Relaxed structures: P-4m2 Ga2AsP(100) [zincblende (110)] on Pa-3 MgTe2(110)

3 cells of Ga2AsP(100) on 1 of MgTe2(110), with [011] along [001]; the film is strained by +3.9% and +3.4% in the plane and −1.5% along its normal. The learned potential PET-MAD placed the film on the substrate, for up to three pairs of terminations. DFT then relaxed up to 6 Å on each side of the interface, with the rest of the substrate held and the rest of the film rigid, and the same atoms of each slab alone.

The interface (18 As, 36 Ga, 18 Mg, 18 P and 36 Te atoms), relaxed in r2SCAN+rVV10:
126
Lattice="7.0431 0 0 0 9.9604 0 0 0 60.48" pbc="T T F"
Te 4.68 4.923 7.818
Te 4.367 8.888 8.892
Te 2.595 1.087 8.972
Mg 7.023 5.008 9.364
Mg 6.939 0.112 9.451
Te 2.855 5.048 9.921
Te 6.169 2.602 10.453
Mg 3.378 2.477 11.442
Mg 3.574 7.519 11.392
Te 0.875 8.564 11.572
Te 6.234 6.386 11.651
Te 0.774 2.488 12.705
Te 4.297 0.016 12.85
Mg 0 0 13.999
Te 4.319 3.852 13.999
Mg 0 4.98 13.999
Te 2.724 6.108 13.999
Te 2.724 0 15.127
Te 6.246 7.47 15.362
Te 6.246 1.362 16.49
Mg 3.522 2.49 16.49
Te 0.797 3.618 16.49
Mg 3.522 7.47 16.49
Te 0.797 7.47 17.617
Te 4.319 4.98 17.852
Mg 0 0 18.98
Te 2.724 1.128 18.98
Mg 0 4.98 18.98
Te 4.319 8.832 18.98
Te 2.724 4.98 20.108
Te 6.246 2.49 20.342
Mg 3.522 2.49 21.47
Te 6.246 6.342 21.47
Mg 3.522 7.47 21.47
Te 0.797 8.598 21.47
Te 0.797 2.49 22.598
Te 4.319 0 22.832
Mg 0 0 23.96
Te 4.319 3.852 23.96
Mg 0 4.98 23.96
Te 2.724 6.108 23.96
Te 2.721 9.95 25.09
Te 6.254 7.498 25.308
Mg 3.582 2.411 26.429
Te 0.847 3.578 26.439
Mg 3.507 7.471 26.434
Te 6.3 1.323 26.556
Te 4.306 4.944 27.543
Te 0.799 7.602 27.585
Mg 6.887 5.181 28.637
Te 4.381 8.759 28.966
Te 2.924 1.21 29.135
Mg 7.039 0.04 29.212
Te 2.556 4.604 29.691
Ga 6.394 4.277 31.044
P 6.406 1.804 31.161
P 1.379 8.567 31.265
Ga 3.611 7.765 31.396
P 4.041 5.369 31.518
Ga 1.531 0.957 31.614
Ga 5.269 1.115 33.132
As 0.368 5.221 33.144
Ga 0.361 7.718 33.203
As 5.068 8.598 33.187
As 2.923 1.997 33.258
Ga 2.731 4.482 33.315
Ga 1.561 1.065 35.123
P 6.323 1.934 35.119
Ga 6.24 4.376 35.112
Ga 3.849 7.728 35.13
P 1.558 8.573 35.113
P 3.957 5.287 35.171
Ga 5.135 1.119 37.051
As 2.775 1.946 37.053
Ga 2.787 4.44 37.051
As 0.427 5.266 37.053
Ga 0.439 7.76 37.051
As 5.123 8.586 37.053
Ga 1.53 1.087 38.979
P 6.288 1.954 38.977
Ga 6.225 4.407 38.979
P 3.941 5.275 38.977
Ga 3.877 7.727 38.979
P 1.593 8.595 38.977
Ga 5.135 1.119 40.904
As 2.775 1.946 40.905
Ga 2.787 4.44 40.904
As 0.427 5.266 40.905
Ga 0.439 7.76 40.904
As 5.123 8.586 40.905
Ga 1.53 1.087 42.831
P 6.288 1.954 42.83
Ga 6.225 4.407 42.831
P 3.941 5.275 42.83
Ga 3.877 7.727 42.831
P 1.593 8.595 42.83
Ga 5.135 1.119 44.756
As 2.775 1.946 44.758
Ga 2.787 4.44 44.756
As 0.427 5.266 44.758
Ga 0.439 7.76 44.756
As 5.123 8.586 44.758
Ga 1.53 1.087 46.684
P 6.288 1.954 46.682
Ga 6.225 4.407 46.684
P 3.941 5.275 46.682
Ga 3.877 7.727 46.684
P 1.593 8.595 46.682
Ga 5.113 1.125 48.589
As 2.743 1.939 48.633
Ga 2.765 4.445 48.589
As 0.395 5.259 48.633
Ga 0.418 7.765 48.589
As 5.09 8.579 48.633
P 6.294 1.956 50.521
P 3.946 5.277 50.521
P 1.599 8.597 50.521
Ga 1.531 1.081 50.631
Ga 6.227 4.401 50.631
Ga 3.879 7.721 50.631
Ga 4.788 0.887 51.982
Ga 2.44 4.207 51.982
Ga 0.092 7.527 51.982
As 2.659 1.871 52.686
As 0.311 5.191 52.686
As 5.007 8.512 52.686

The strained slab of P-4m2 Ga2AsP(100) [zincblende (110)] alone (18 As, 36 Ga and 18 P atoms), relaxed in r2SCAN+rVV10:
72
Lattice="7.0431 0 0 0 9.9604 0 0 0 34.56" pbc="T T F"
P 6.19 1.881 6.536
P 3.843 5.202 6.537
P 1.494 8.522 6.536
Ga 1.226 0.862 7.059
Ga 5.921 4.181 7.06
Ga 3.572 7.502 7.06
Ga 5.139 1.139 8.525
As 2.792 1.97 8.537
Ga 2.791 4.459 8.526
As 0.444 5.29 8.537
Ga 0.444 7.779 8.526
As 5.14 8.61 8.537
Ga 1.526 1.077 10.482
P 6.274 1.947 10.482
Ga 6.221 4.396 10.483
P 3.927 5.268 10.483
Ga 3.873 7.718 10.483
P 1.579 8.588 10.482
Ga 5.129 1.13 12.406
As 2.769 1.957 12.407
Ga 2.781 4.45 12.406
As 0.421 5.277 12.407
Ga 0.433 7.771 12.406
As 5.117 8.597 12.407
Ga 1.524 1.098 14.334
P 6.282 1.965 14.332
Ga 6.219 4.418 14.334
P 3.935 5.285 14.332
Ga 3.871 7.738 14.334
P 1.587 8.606 14.332
Ga 5.129 1.13 16.259
As 2.769 1.957 16.26
Ga 2.781 4.45 16.259
As 0.421 5.277 16.26
Ga 0.433 7.771 16.259
As 5.117 8.597 16.26
Ga 1.524 1.098 18.186
P 6.282 1.965 18.184
Ga 6.219 4.418 18.186
P 3.935 5.285 18.184
Ga 3.871 7.738 18.186
P 1.587 8.606 18.184
Ga 5.129 1.13 20.111
As 2.769 1.957 20.112
Ga 2.781 4.45 20.111
As 0.421 5.277 20.112
Ga 0.433 7.771 20.111
As 5.117 8.597 20.112
Ga 1.524 1.098 22.039
P 6.282 1.965 22.037
Ga 6.219 4.418 22.039
P 3.935 5.285 22.037
Ga 3.871 7.738 22.039
P 1.587 8.606 22.037
Ga 5.107 1.136 23.943
Ga 2.759 4.456 23.943
Ga 0.412 7.776 23.943
As 2.736 1.95 23.987
As 0.389 5.27 23.987
As 5.084 8.59 23.987
P 6.288 1.967 25.876
P 3.94 5.288 25.876
P 1.592 8.608 25.876
Ga 1.525 1.091 25.985
Ga 6.22 4.412 25.985
Ga 3.873 7.732 25.985
Ga 4.782 0.898 27.337
Ga 2.434 4.218 27.337
Ga 0.086 7.538 27.337
As 2.653 1.882 28.04
As 0.305 5.202 28.04
As 5.001 8.522 28.04

The interface (18 As, 36 Ga, 18 Mg, 18 P and 36 Te atoms), relaxed in r2SCAN+rVV10:
126
Lattice="7.0431 0 0 0 9.9604 0 0 0 60.48" pbc="T T F"
Te 4.68 4.923 7.852
Te 4.367 8.888 8.926
Te 2.595 1.087 9.007
Mg 7.023 5.008 9.399
Mg 6.939 0.112 9.485
Te 2.855 5.048 9.955
Te 6.169 2.602 10.488
Mg 3.574 7.519 11.426
Mg 3.378 2.477 11.477
Te 0.875 8.564 11.607
Te 6.234 6.386 11.686
Te 0.774 2.488 12.739
Te 4.297 0.016 12.884
Mg 0 0 14.034
Te 4.319 3.852 14.034
Mg 0 4.98 14.034
Te 2.724 6.108 14.034
Te 2.724 0 15.162
Te 6.246 7.47 15.396
Te 6.246 1.362 16.524
Mg 3.522 2.49 16.524
Te 0.797 3.618 16.524
Mg 3.522 7.47 16.524
Te 0.797 7.47 17.652
Te 4.319 4.98 17.886
Mg 0 0 19.014
Te 2.724 1.128 19.014
Mg 0 4.98 19.014
Te 4.319 8.832 19.014
Te 2.724 4.98 20.142
Te 6.246 2.49 20.376
Mg 3.522 2.49 21.504
Te 6.246 6.342 21.504
Mg 3.522 7.47 21.504
Te 0.797 8.598 21.504
Te 0.797 2.49 22.632
Te 4.319 0 22.866
Mg 0 0 23.994
Te 4.319 3.852 23.994
Mg 0 4.98 23.994
Te 2.724 6.108 23.994
Te 2.728 9.944 25.131
Te 6.258 7.502 25.337
Mg 3.567 2.418 26.466
Te 0.836 3.594 26.488
Mg 3.527 7.464 26.489
Te 6.292 1.337 26.563
Te 4.353 4.933 27.569
Te 0.807 7.602 27.613
Mg 6.887 5.21 28.741
Mg 0.027 0.066 29.145
Te 4.402 8.755 29.063
Te 2.926 1.22 29.231
Te 2.527 4.583 29.663
As 6.306 1.826 31.145
Ga 6.447 4.353 31.21
As 1.306 8.491 31.255
Ga 3.636 7.785 31.518
As 4.021 5.319 31.621
Ga 1.486 0.953 31.712
Ga 5.111 1.044 33.163
Ga 0.226 7.63 33.249
P 2.823 1.934 33.349
P 0.312 5.192 33.288
P 5.013 8.572 33.293
Ga 2.578 4.356 33.377
Ga 1.569 1.079 35.221
As 6.249 1.894 35.179
Ga 6.244 4.385 35.218
As 3.893 5.247 35.237
Ga 3.865 7.749 35.22
As 1.496 8.537 35.176
Ga 4.992 1.039 37.137
P 2.708 1.906 37.135
Ga 2.645 4.359 37.137
P 0.36 5.226 37.135
Ga 0.297 7.679 37.137
P 5.056 8.547 37.135
Ga 1.554 1.071 39.062
As 6.238 1.898 39.063
Ga 6.25 4.391 39.062
As 3.89 5.218 39.063
Ga 3.902 7.712 39.062
As 1.542 8.538 39.063
Ga 4.992 1.039 40.989
P 2.708 1.906 40.988
Ga 2.645 4.359 40.989
P 0.36 5.226 40.988
Ga 0.297 7.679 40.989
P 5.056 8.547 40.988
Ga 1.554 1.071 42.914
As 6.238 1.898 42.916
Ga 6.25 4.391 42.914
As 3.89 5.218 42.916
Ga 3.902 7.712 42.914
As 1.542 8.538 42.916
Ga 4.992 1.039 44.842
P 2.708 1.906 44.84
Ga 2.645 4.359 44.842
P 0.36 5.226 44.84
Ga 0.297 7.679 44.842
P 5.056 8.547 44.84
Ga 1.554 1.071 46.767
As 6.238 1.898 46.768
Ga 6.25 4.391 46.767
As 3.89 5.218 46.768
Ga 3.902 7.712 46.767
As 1.542 8.538 46.768
Ga 4.992 1.02 48.689
P 2.699 1.887 48.689
Ga 2.644 4.34 48.689
P 0.351 5.208 48.689
Ga 0.297 7.66 48.689
P 5.047 8.528 48.689
As 6.251 1.908 50.639
As 3.903 5.228 50.639
As 1.555 8.548 50.639
Ga 1.554 1.078 50.652
Ga 6.249 4.398 50.652
Ga 3.902 7.718 50.652
Ga 4.697 0.802 52.129
Ga 2.349 4.122 52.129
Ga 0.001 7.442 52.129
P 2.609 1.817 52.65
P 0.261 5.137 52.65
P 4.956 8.457 52.65

The strained slab of P-4m2 Ga2AsP(100) [zincblende (110)] alone (18 As, 36 Ga and 18 P atoms), relaxed in r2SCAN+rVV10:
72
Lattice="7.0431 0 0 0 9.9604 0 0 0 34.56" pbc="T T F"
As 6.136 1.845 6.534
As 3.789 5.165 6.534
As 1.441 8.485 6.534
Ga 1.215 0.855 7.246
Ga 5.91 4.175 7.247
Ga 3.563 7.495 7.246
Ga 5.004 1.043 8.582
Ga 2.656 4.363 8.582
Ga 0.309 7.683 8.582
P 2.727 1.924 8.69
P 0.38 5.244 8.691
P 5.075 8.565 8.69
Ga 1.545 1.089 10.622
As 6.214 1.903 10.574
Ga 6.24 4.41 10.622
As 3.866 5.223 10.574
Ga 3.892 7.73 10.622
As 1.518 8.544 10.574
Ga 4.995 1.05 12.527
P 2.71 1.917 12.526
Ga 2.647 4.37 12.527
P 0.363 5.237 12.526
Ga 0.299 7.69 12.527
P 5.058 8.557 12.526
Ga 1.557 1.082 14.452
As 6.24 1.908 14.454
Ga 6.252 4.402 14.452
As 3.892 5.229 14.454
Ga 3.904 7.722 14.452
As 1.545 8.549 14.454
Ga 4.995 1.05 16.38
P 2.71 1.917 16.378
Ga 2.647 4.37 16.38
P 0.363 5.237 16.378
Ga 0.299 7.69 16.38
P 5.058 8.557 16.378
Ga 1.557 1.082 18.305
As 6.24 1.908 18.306
Ga 6.252 4.402 18.305
As 3.892 5.229 18.306
Ga 3.904 7.722 18.305
As 1.545 8.549 18.306
Ga 4.995 1.05 20.232
P 2.71 1.917 20.231
Ga 2.647 4.37 20.232
P 0.363 5.237 20.231
Ga 0.299 7.69 20.232
P 5.058 8.557 20.231
Ga 1.557 1.082 22.157
As 6.24 1.908 22.159
Ga 6.252 4.402 22.157
As 3.892 5.229 22.159
Ga 3.904 7.722 22.157
As 1.545 8.549 22.159
Ga 4.994 1.031 24.079
P 2.701 1.898 24.079
Ga 2.647 4.351 24.079
P 0.354 5.218 24.079
Ga 0.299 7.671 24.079
P 5.049 8.539 24.079
Ga 1.556 1.089 26.043
As 6.253 1.918 26.029
Ga 6.252 4.409 26.043
As 3.905 5.238 26.029
Ga 3.904 7.729 26.043
As 1.558 8.559 26.029
Ga 4.699 0.813 27.52
Ga 2.351 4.133 27.52
Ga 0.003 7.453 27.52
P 2.611 1.827 28.04
P 0.263 5.148 28.04
P 4.959 8.468 28.04
